Relaxed surfaces of PCuN2 (I-42d)

Miller indices refer to the conventional cell with roughly a = 4.5 Å, c = 7.6 Å. A slab's termination, or an adsorbate's site, needn't be the most stable one. Unless it was free, the lattice is the bulk crystal's, which may come from another functional.

A (112) slab (10 Cu, 20 N and 10 P atoms), relaxed in r2SCAN with the first 8 atoms held:
40
Lattice="4.9738 0 0 0 6.3083 0 0 0 24.7101" pbc="T T F"
N 3.372 1.842 11.948
N 0.885 6.043 11.948
N 0.549 3.419 12.358
N 3.036 4.466 12.358
Cu 3.947 0 12.762
Cu 1.46 1.577 12.762
P 3.947 3.154 12.762
P 1.46 4.731 12.762
N 2.498 1.856 7.068
N 0.011 6.03 7.068
Cu 3.108 0.062 7.212
Cu 0.621 1.516 7.212
N 4.704 3.348 7.501
N 2.217 4.537 7.501
P 3.075 3.148 7.817
P 0.589 4.737 7.817
N 2.951 2.928 9.527
N 0.464 4.957 9.527
N 2.584 0.263 9.954
N 0.097 1.314 9.954
Cu 1.021 3.127 10.226
Cu 3.508 4.759 10.226
P 1.009 0.005 10.301
P 3.496 1.572 10.301
N 3.854 2.903 14.399
N 1.367 4.982 14.399
N 3.525 0.267 14.765
N 1.038 1.31 14.765
P 4.438 1.584 15.208
P 1.951 6.302 15.208
Cu 1.917 3.169 15.264
Cu 4.404 4.716 15.264
N 4.35 1.804 16.836
N 1.863 6.081 16.836
N 1.509 3.415 17.235
N 3.996 4.471 17.235
Cu 2.357 1.655 17.399
Cu 4.844 6.23 17.399
P 4.891 3.118 17.843
P 2.404 4.767 17.843

A (102) slab (16 Cu, 32 N and 16 P atoms), relaxed in r2SCAN:
64
Lattice="4.4606 0 0 0 11.7793 0 0 0 24.8245" pbc="T T F"
Cu 1.327 1.782 6.845
N 1.056 3.582 6.808
N 1.519 6.265 7.211
P 2.365 7.724 7.152
N 0.816 0.128 7.321
Cu 2.166 10.603 7.539
P 1.719 4.744 7.604
N 1.21 8.849 7.593
Cu 4.137 2.861 8.123
Cu 0.037 5.926 8.562
N 3.415 7.652 8.577
P 0.089 0.023 8.735
N 2.955 4.48 8.728
P 0.083 8.843 8.75
N 3.764 10.315 8.779
N 3.437 1.215 9.028
N 1.172 0.082 10.044
P 2.312 1.273 10.214
N 1.58 2.735 10.248
P 2.295 4.193 10.24
Cu 2.301 7.178 10.199
N 0.826 8.641 10.24
Cu 2.309 10.145 10.246
N 1.192 5.403 10.471
N 3.438 4.268 11.422
N 3.058 1.041 11.693
Cu 0.093 2.507 11.663
P 0.084 5.459 11.681
N 3.791 6.93 11.672
P 0.074 8.407 11.676
Cu 0.086 11.357 11.682
N 3.417 9.594 11.929
N 1.186 8.463 12.895
P 2.314 0.819 13.143
N 0.828 5.237 13.131
Cu 2.316 6.701 13.142
P 2.305 9.651 13.148
Cu 2.323 3.771 13.161
N 1.561 11.127 13.152
N 1.207 2.011 13.402
N 3.422 0.875 14.353
P 0.065 2.085 14.585
N 3.81 3.543 14.576
P 0.082 5.005 14.611
Cu 0.079 7.913 14.579
N 3.057 9.416 14.585
Cu 0.071 10.88 14.625
N 3.402 6.196 14.781
N 1.206 5.063 15.796
N 1.533 7.742 16.045
N 0.725 1.798 16.096
P 2.32 6.255 16.09
P 2.313 9.214 16.074
N 1.185 10.406 16.247
Cu 2.267 0.353 16.262
Cu 1.907 3.417 16.701
P 3.95 1.535 17.221
N 3.44 9.209 17.232
Cu 4.397 7.454 17.286
N 3.047 6.15 17.504
N 3.75 0.013 17.614
P 0.135 10.334 17.672
N 3.286 2.696 18.017
Cu 3.558 4.496 17.98

A (213) slab (14 Cu, 28 N and 14 P atoms), relaxed in r2SCAN with the first 22 atoms held:
56
Lattice="4.9738 0 0 2.0002 9.7717 0 0 0 25.0966" pbc="T T F"
Cu 0.973 1.837 10.548
Cu 3.46 3.364 10.942
N 2.549 5.249 11.01
P 5.947 4.891 11.335
N 5.036 6.263 11.271
N 2.885 7.892 11.267
P 3.46 6.418 11.729
N 3.372 0.161 11.793
Cu 5.947 7.946 12.123
Cu 3.46 9.473 12.516
N 0.549 1.586 12.584
N 3.036 2.6 12.845
N 0.885 4.229 12.842
P 3.947 1.228 12.91
P 1.46 2.755 13.303
N 3.372 6.27 13.368
Cu 3.947 4.283 13.697
Cu 1.46 5.81 14.091
N 5.522 7.695 14.159
N 3.859 0.566 14.416
N 3.036 8.708 14.42
P 3.947 7.337 14.484
N 2.317 1.415 7.132
Cu 4.581 9.431 7.577
Cu 0.552 1.177 7.865
N 4.487 2.844 7.9
P 2.909 2.5 8.153
N 2.018 3.901 8.168
N 4.747 5.469 8.169
Cu 2.841 5.689 8.367
Cu 5.786 6.936 8.539
N 2.556 7.563 8.508
P 5.374 4.049 8.568
N 4.616 8.856 9.455
N 0.09 0.153 9.66
P 2.999 8.494 9.713
N 2.891 1.815 9.754
P 3.484 0.323 10.14
N 5.357 3.783 10.265
N 1.336 2.596 14.932
P 6.433 8.862 14.893
Cu 1.93 0.637 15.332
N 3.497 4.047 15.65
Cu 4.398 2.191 15.753
N 5.988 5.052 16.034
N 3.853 6.688 15.996
P 1.932 3.693 16.071
N 6.348 8.653 16.518
Cu 1.892 6.711 16.608
P 4.365 5.174 16.654
Cu 4.393 8.254 17.084
P 2.479 1.483 17.428
N 1.533 0.17 17.537
N 1.838 2.925 17.493
N 4.046 1.301 17.596
P 6.827 9.595 17.879

A (101) slab (6 Cu, 12 N and 6 P atoms), relaxed in r2SCAN with the first 8 atoms held:
24
Lattice="4.4606 0 0 -2.2303 4.4458 0 0 0 24.9093" pbc="T T F"
N 1.115 3.411 10.929
P 2.23 2.208 11.087
N 1.49 0.817 11.569
P 0 3.871 12.051
N -1.115 2.668 12.209
Cu 0 1.089 13.016
N 0.74 4.144 13.498
Cu 2.23 2.753 13.981
N 3.305 1.191 7.102
P 4.383 0.028 7.287
N 1.463 3.063 7.779
P 2.229 1.676 8.163
N 1.094 0.469 8.435
Cu -0.026 3.339 9.116
N 2.976 1.924 9.658
Cu 0.017 0.596 10.158
N 1.093 1.194 14.739
P -0.022 4.443 14.939
N -0.765 3.061 15.454
P 0.049 1.685 15.988
N 3.37 0.442 16.051
Cu 2.094 3.25 16.789
N 0.698 1.953 17.414
Cu 2.182 0.855 17.557
